Relaxed structures from a DFT study of the fcc Al(111) / 7 atomic planes of Ta-terminated rock-salt TaN(111) / fcc Al(111) junction

They can include metastable forms and reference structures, such as a clean host or a free molecule. Learned potentials proposed many of the starting structures, and made any amorphous part.

The stack (Al160N39Ta52), relaxed in r2SCAN under constraints:
251
Lattice="11.2688 0 0 -5.6344 9.7591 0 0 0 44" pbc="T T F"
Al 0 1.627 6.5
Al 2.817 1.627 6.5
Al 5.634 1.627 6.5
Al 8.452 1.627 6.5
Al -1.409 4.066 6.5
Al 1.409 4.066 6.5
Al 4.226 4.066 6.5
Al 7.043 4.066 6.5
Al -2.817 6.506 6.5
Al 0 6.506 6.5
Al 2.817 6.506 6.5
Al 5.634 6.506 6.5
Al -4.226 8.946 6.5
Al -1.409 8.946 6.5
Al 1.409 8.946 6.5
Al 4.226 8.946 6.5
Al 1.409 0.813 8.811
Al 4.226 0.813 8.811
Al 7.043 0.813 8.811
Al 9.86 0.813 8.811
Al 0 3.253 8.811
Al 2.817 3.253 8.811
Al 5.634 3.253 8.811
Al 8.452 3.253 8.811
Al -1.409 5.693 8.811
Al 1.409 5.693 8.811
Al 4.226 5.693 8.811
Al 7.043 5.693 8.811
Al -2.817 8.133 8.811
Al 0 8.133 8.811
Al 2.817 8.133 8.811
Al 5.634 8.133 8.811
Al 2.797 0.023 11.117
Al 5.627 0.021 11.105
Al 8.473 0.01 11.105
Al 4.212 2.464 11.129
Al 7.044 2.457 11.129
Al -0.012 4.848 11.109
Al 2.813 4.88 11.133
Al 5.633 4.886 11.139
Al 8.44 4.877 11.136
Al -4.225 7.33 11.147
Al -1.427 7.316 11.103
Al 1.413 7.318 11.103
Al 4.24 7.326 11.128
Al 0.006 0.009 11.159
Al 1.406 2.445 11.161
Al 9.857 2.437 11.16
Al 5.617 1.654 13.421
Al 0.012 6.445 13.361
Al -1.463 8.935 13.37
Al 1.409 8.999 13.37
Al 2.821 1.595 13.527
Al 0.01 1.657 13.527
Al 8.422 1.684 13.49
Al -1.395 4.088 13.523
Al 1.472 4.08 13.518
Al 4.256 4.065 13.503
Al 7.032 4.088 13.49
Al -2.837 6.475 13.476
Al 2.846 6.536 13.452
Al 5.617 6.505 13.48
Al -4.255 8.917 13.528
Al 4.192 8.99 13.495
Al -0.02 8.046 15.394
Al 3.977 0.486 15.818
Al 6.607 0.804 15.76
Al 9.812 1.007 15.817
Al 2.875 3.236 15.845
Al 8.336 3.157 15.845
Al 0.225 3.275 15.847
Al 1.667 5.911 15.769
Al -2.758 7.824 15.845
Al 5.595 8.277 15.815
Al 2.686 8.52 15.755
Al 1.338 0.771 15.906
Al 5.503 3.303 15.894
Al -1.104 5.55 15.861
Al 7.153 5.571 15.912
Al 4.323 5.954 15.871
Ta 7.925 0.758 18.042
Ta -0.048 8.402 18.038
Ta 10.868 0.013 18.123
Ta 4.834 1.645 18.09
Ta -1.349 3.011 18.077
Ta 3.859 4.539 18.13
Ta 0.707 5.266 18.134
Ta 6.055 6.828 18.098
Ta -3.029 9.177 18.129
Ta 1.691 2.336 18.171
Ta 6.953 3.842 18.179
Ta -2.275 6.149 18.189
Ta 3.062 7.457 18.156
N 6.54 1.942 19.346
N 1.61 8.874 19.302
N 1.21 0.513 19.426
N 3.55 2.761 19.448
N 0.277 3.574 19.444
N -2.479 4.293 19.376
N 2.554 5.751 19.41
N -0.341 6.585 19.414
N 4.814 8.075 19.448
N 9.555 1.336 19.488
N 5.552 5.125 19.459
N -3.623 7.413 19.462
N -1.316 9.632 19.462
Ta 2.109 3.965 20.533
Ta -1.747 7.744 20.492
Ta 7.399 5.474 20.587
Ta 1.496 7.169 20.649
Ta 3.37 9.253 20.566
Ta 2.83 1.11 20.709
Ta 0.107 1.85 20.739
Ta 8.1 2.652 20.663
Ta 5.36 3.275 20.686
Ta 6.043 0.325 20.812
Ta -0.899 4.868 20.836
Ta 4.249 6.417 20.794
Ta -4.819 8.618 20.882
N 3.874 4.516 21.744
N -0.042 8.202 21.805
N 10.646 0.183 21.908
N 4.599 1.629 21.898
N -1.392 2.965 21.865
N 1.009 5.374 21.893
N -2.352 6.253 21.93
N 6.105 6.705 21.909
N -2.876 9.067 21.911
N 7.931 0.888 21.952
N 1.827 2.493 22.075
N 6.973 3.999 22.069
N 3.03 7.761 22.118
Ta 1.304 0.626 23.041
Ta 6.451 2.139 23.022
Ta 0.328 3.644 23.123
Ta -2.456 4.427 23.12
Ta 2.767 5.871 23.141
Ta -0.493 6.529 23.052
Ta 4.89 8.16 23.133
Ta 5.472 5.103 23.236
Ta -3.586 7.5 23.243
Ta 1.566 8.944 23.155
Ta -1.117 9.616 23.152
Ta 3.587 3.022 23.277
Ta 9.609 1.408 23.366
N 1.285 7.104 24.331
N -1.698 7.86 24.338
N 3.087 1.092 24.352
N 8.238 2.702 24.386
N 2.1 4.165 24.39
N 7.365 5.641 24.38
N 3.474 9.406 24.448
N 6.141 0.522 24.494
N 0.13 1.843 24.473
N 5.378 3.339 24.536
N -0.772 4.949 24.466
N 4.295 6.526 24.517
N -4.864 8.751 24.532
Ta 1.869 2.355 25.708
Ta -1.132 3.209 25.681
Ta 3.913 4.613 25.69
Ta 0.945 5.47 25.743
Ta -2.1 6.147 25.702
Ta 6.017 6.815 25.736
Ta -0.032 8.461 25.684
Ta -3.047 9.025 25.685
Ta 7.822 1.033 25.764
Ta 4.77 1.633 25.762
Ta 7.05 3.927 25.772
Ta 2.911 7.772 25.761
Ta 10.845 0.167 25.872
Al 5.305 0.165 28.039
Al 2.34 0.599 27.971
Al 6.53 2.495 28.007
Al 9.182 2.468 28.029
Al 0.63 2.795 28.015
Al 3.71 2.851 27.972
Al -0.603 5.141 27.983
Al 5.376 5.134 27.964
Al 2.463 5.212 28.005
Al 8.017 5.211 28.042
Al 1.052 7.425 27.987
Al -1.724 7.689 27.953
Al -4.373 7.896 28.037
Al 4.227 7.569 28.053
Al 2.569 9.652 28.115
Al 10.886 0.303 28.531
Al -1.875 4.322 30.32
Al 0.977 4.307 30.323
Al 2.435 6.717 30.342
Al -3.229 6.802 30.344
Al -0.413 6.755 30.311
Al -1.785 9.243 30.32
Al 2.416 1.9 30.383
Al 5.249 1.893 30.379
Al 8.026 1.876 30.406
Al 3.814 4.299 30.362
Al 6.601 4.337 30.369
Al 5.237 6.74 30.412
Al 1.038 9.175 30.361
Al -0.426 1.957 30.51
Al 3.806 9.143 30.513
Al -4.566 9.2 30.514
Al 3.818 1.066 32.711
Al 6.619 1.074 32.726
Al 2.421 3.52 32.716
Al 5.224 3.509 32.718
Al 8.047 3.52 32.722
Al -1.811 5.948 32.69
Al 3.812 5.943 32.723
Al 6.641 5.932 32.724
Al 1.001 5.957 32.688
Al -0.417 8.387 32.691
Al 1.017 1.083 32.755
Al 9.444 1.082 32.758
Al -0.398 3.548 32.754
Al -3.201 8.369 32.754
Al 2.38 8.383 32.758
Al 5.231 8.37 32.759
Al 2.407 0.263 35.046
Al 5.224 0.263 35.046
Al 8.041 0.263 35.046
Al 10.858 0.263 35.046
Al 0.998 2.703 35.046
Al 3.815 2.703 35.046
Al 6.632 2.703 35.046
Al 9.45 2.703 35.046
Al -0.411 5.143 35.046
Al 2.407 5.143 35.046
Al 5.224 5.143 35.046
Al 8.041 5.143 35.046
Al -1.819 7.582 35.046
Al 0.998 7.582 35.046
Al 3.815 7.582 35.046
Al 6.632 7.582 35.046
Al -0.411 1.89 37.357
Al 2.407 1.89 37.357
Al 5.224 1.89 37.357
Al 8.041 1.89 37.357
Al -1.819 4.329 37.357
Al 0.998 4.329 37.357
Al 3.815 4.329 37.357
Al 6.632 4.329 37.357
Al -3.228 6.769 37.357
Al -0.411 6.769 37.357
Al 2.407 6.769 37.357
Al 5.224 6.769 37.357
Al -4.636 9.209 37.357
Al -1.819 9.209 37.357
Al 0.998 9.209 37.357
Al 3.815 9.209 37.357

One of the parted halves (Al80N39Ta52), relaxed in r2SCAN with the first 32 atoms held:
171
Lattice="11.2688 0 0 -5.6344 9.7591 0 0 0 44" pbc="T T F"
Al 0 1.627 6.5
Al 2.817 1.627 6.5
Al 5.634 1.627 6.5
Al 8.452 1.627 6.5
Al -1.409 4.066 6.5
Al 1.409 4.066 6.5
Al 4.226 4.066 6.5
Al 7.043 4.066 6.5
Al -2.817 6.506 6.5
Al 0 6.506 6.5
Al 2.817 6.506 6.5
Al 5.634 6.506 6.5
Al -4.226 8.946 6.5
Al -1.409 8.946 6.5
Al 1.409 8.946 6.5
Al 4.226 8.946 6.5
Al 1.409 0.813 8.811
Al 4.226 0.813 8.811
Al 7.043 0.813 8.811
Al 9.86 0.813 8.811
Al 0 3.253 8.811
Al 2.817 3.253 8.811
Al 5.634 3.253 8.811
Al 8.452 3.253 8.811
Al -1.409 5.693 8.811
Al 1.409 5.693 8.811
Al 4.226 5.693 8.811
Al 7.043 5.693 8.811
Al -2.817 8.133 8.811
Al 0 8.133 8.811
Al 2.817 8.133 8.811
Al 5.634 8.133 8.811
Al 0.013 0.009 11.146
Al 2.811 0.017 11.128
Al 5.628 0.015 11.11
Al 8.473 0.011 11.111
Al -1.407 2.443 11.148
Al 4.21 2.466 11.122
Al 7.042 2.459 11.122
Al -0.005 4.858 11.123
Al 2.815 4.89 11.136
Al 5.636 4.891 11.134
Al 8.445 4.88 11.135
Al -4.221 7.328 11.14
Al -1.417 7.316 11.113
Al 1.414 7.318 11.107
Al 4.242 7.328 11.129
Al 1.413 2.449 11.152
Al 5.608 1.659 13.405
Al 0.027 6.461 13.4
Al -1.421 8.918 13.415
Al 1.423 8.979 13.391
Al 2.822 1.592 13.51
Al 0.01 1.663 13.494
Al 8.418 1.68 13.46
Al -1.395 4.095 13.513
Al 1.476 4.091 13.513
Al 4.258 4.076 13.488
Al 7.036 4.097 13.469
Al -2.822 6.483 13.467
Al 2.86 6.547 13.472
Al 5.64 6.513 13.464
Al -4.231 8.925 13.501
Al 4.214 8.988 13.485
Al 0.09 8.017 15.504
Al 6.659 0.81 15.679
Al 4.01 0.501 15.817
Al 9.8 1.06 15.772
Al 2.856 3.191 15.826
Al 8.257 3.167 15.811
Al 0.2 3.299 15.816
Al 1.718 5.841 15.818
Al -2.657 7.832 15.84
Al 5.714 8.269 15.797
Al 2.803 8.53 15.793
Al 1.335 0.811 15.863
Al 5.468 3.286 15.853
Al -1.143 5.542 15.878
Al 7.131 5.609 15.888
Al 4.335 5.98 15.854
Ta 7.859 0.731 18.026
Ta -1.435 3.038 18.016
Ta 4.708 1.726 18.112
Ta 1.552 2.375 18.142
Ta 3.698 4.578 18.089
Ta 5.945 6.771 18.099
Ta -0.221 8.408 18.135
Ta -3.152 9.205 18.089
Ta 5.139 9.751 18.066
Ta 6.828 3.855 18.153
Ta 0.595 5.306 18.151
Ta -2.385 6.16 18.196
Ta 2.906 7.468 18.238
N 6.469 1.984 19.268
N 8.639 4.24 19.315
N 4.753 8.078 19.338
N 1.085 0.565 19.389
N 9.446 1.364 19.427
N 3.332 2.842 19.424
N 0.16 3.593 19.408
N -0.545 6.536 19.437
N -3.727 7.482 19.411
N 1.438 8.994 19.359
N -1.5 9.755 19.441
N 5.442 5.117 19.461
N 2.472 5.728 19.495
Ta 1.232 7.177 20.492
Ta -1.883 7.867 20.453
Ta 3.291 9.256 20.503
Ta 7.972 2.643 20.648
Ta 5.148 3.271 20.612
Ta 1.91 3.997 20.598
Ta 7.358 5.564 20.586
Ta 5.827 0.515 20.743
Ta 2.694 1.178 20.698
Ta -0.053 1.884 20.706
Ta 4.208 6.51 20.74
Ta -1.118 4.805 20.797
Ta -4.976 8.647 20.804
N 7.749 0.755 21.831
N 10.469 0.21 21.897
N 4.389 1.806 21.948
N -1.583 2.893 21.866
N 3.735 4.621 21.909
N 0.77 5.467 21.923
N -2.35 6.353 21.908
N 6.067 6.713 21.876
N -0.142 8.343 21.865
N -3.088 9.054 21.892
N 6.706 3.981 21.966
N 2.723 7.634 21.994
N 1.677 2.511 22.079
Ta 1.103 0.644 22.982
Ta 6.329 2.051 23.021
Ta 0.116 3.637 23.024
Ta 8.592 4.428 23.015
Ta 4.657 8.1 22.966
Ta -1.345 9.749 23.086
Ta -0.685 6.58 23.248
Ta 2.513 5.855 23.327
Ta -3.687 7.418 23.334
Ta 1.51 8.974 23.289
Ta 9.279 1.362 23.375
Ta 5.415 5.184 23.352
Ta 3.301 3.006 23.459
N 2.82 1.111 24.376
N -0.147 1.89 24.381
N 7.968 2.785 24.352
N 5.22 3.31 24.4
N 1.731 4.133 24.418
N 7.269 5.502 24.391
N 1.127 7.129 24.392
N -1.892 8.068 24.369
N -5.036 8.781 24.394
N 3.395 9.234 24.385
N 5.795 0.525 24.53
N -1.021 4.792 24.465
N 4.152 6.633 24.488
Ta 7.598 0.883 25.526
Ta 3.709 4.706 25.547
Ta -2.323 6.2 25.534
Ta 5.922 6.92 25.543
Ta -1.511 3.133 25.622
Ta -0.226 8.396 25.614
Ta -3.234 9.202 25.642
Ta 10.637 0.184 25.66
Ta 4.486 1.689 25.685
Ta 1.515 2.396 25.66
Ta 6.753 3.907 25.71
Ta 0.697 5.458 25.679
Ta 2.753 7.703 25.703

One of the parted halves (Al80), relaxed in r2SCAN with the first 32 atoms held:
80
Lattice="11.2688 0 0 -5.6344 9.7591 0 0 0 44" pbc="T T F"
Al 2.407 0.263 35.046
Al 5.224 0.263 35.046
Al 8.041 0.263 35.046
Al 10.858 0.263 35.046
Al 0.998 2.703 35.046
Al 3.815 2.703 35.046
Al 6.632 2.703 35.046
Al 9.45 2.703 35.046
Al -0.411 5.143 35.046
Al 2.407 5.143 35.046
Al 5.224 5.143 35.046
Al 8.041 5.143 35.046
Al -1.819 7.582 35.046
Al 0.998 7.582 35.046
Al 3.815 7.582 35.046
Al 6.632 7.582 35.046
Al -0.411 1.89 37.357
Al 2.407 1.89 37.357
Al 5.224 1.89 37.357
Al 8.041 1.89 37.357
Al -1.819 4.329 37.357
Al 0.998 4.329 37.357
Al 3.815 4.329 37.357
Al 6.632 4.329 37.357
Al -3.228 6.769 37.357
Al -0.411 6.769 37.357
Al 2.407 6.769 37.357
Al 5.224 6.769 37.357
Al -4.636 9.209 37.357
Al -1.819 9.209 37.357
Al 0.998 9.209 37.357
Al 3.815 9.209 37.357
Al 2.355 0.26 28.046
Al 5.172 0.26 28.046
Al 7.99 0.261 28.044
Al 10.807 0.261 28.045
Al 0.947 2.701 28.045
Al 3.764 2.7 28.045
Al 6.581 2.7 28.044
Al 9.398 2.701 28.044
Al -0.462 5.14 28.045
Al 2.355 5.14 28.045
Al 5.172 5.14 28.045
Al 7.989 5.14 28.046
Al -1.871 7.58 28.043
Al 0.946 7.58 28.045
Al 3.764 7.58 28.046
Al 6.58 7.58 28.044
Al -0.452 1.887 30.393
Al 2.365 1.886 30.393
Al 5.182 1.886 30.392
Al 8 1.886 30.393
Al -1.861 4.326 30.393
Al 0.957 4.326 30.392
Al 3.774 4.326 30.393
Al 6.591 4.325 30.392
Al -3.269 6.765 30.393
Al -0.452 6.766 30.393
Al 2.365 6.766 30.393
Al 5.183 6.766 30.393
Al -4.678 9.205 30.393
Al -1.861 9.205 30.393
Al 0.957 9.206 30.393
Al 3.774 9.206 30.392
Al 0.977 1.074 32.721
Al 3.794 1.074 32.72
Al 6.611 1.074 32.721
Al 9.429 1.074 32.721
Al -0.431 3.514 32.721
Al 2.386 3.514 32.721
Al 5.203 3.514 32.721
Al 8.02 3.514 32.721
Al -1.84 5.954 32.721
Al 0.977 5.954 32.72
Al 3.794 5.954 32.721
Al 6.612 5.953 32.721
Al -3.249 8.394 32.721
Al -0.431 8.394 32.721
Al 2.386 8.394 32.721
Al 5.203 8.393 32.721
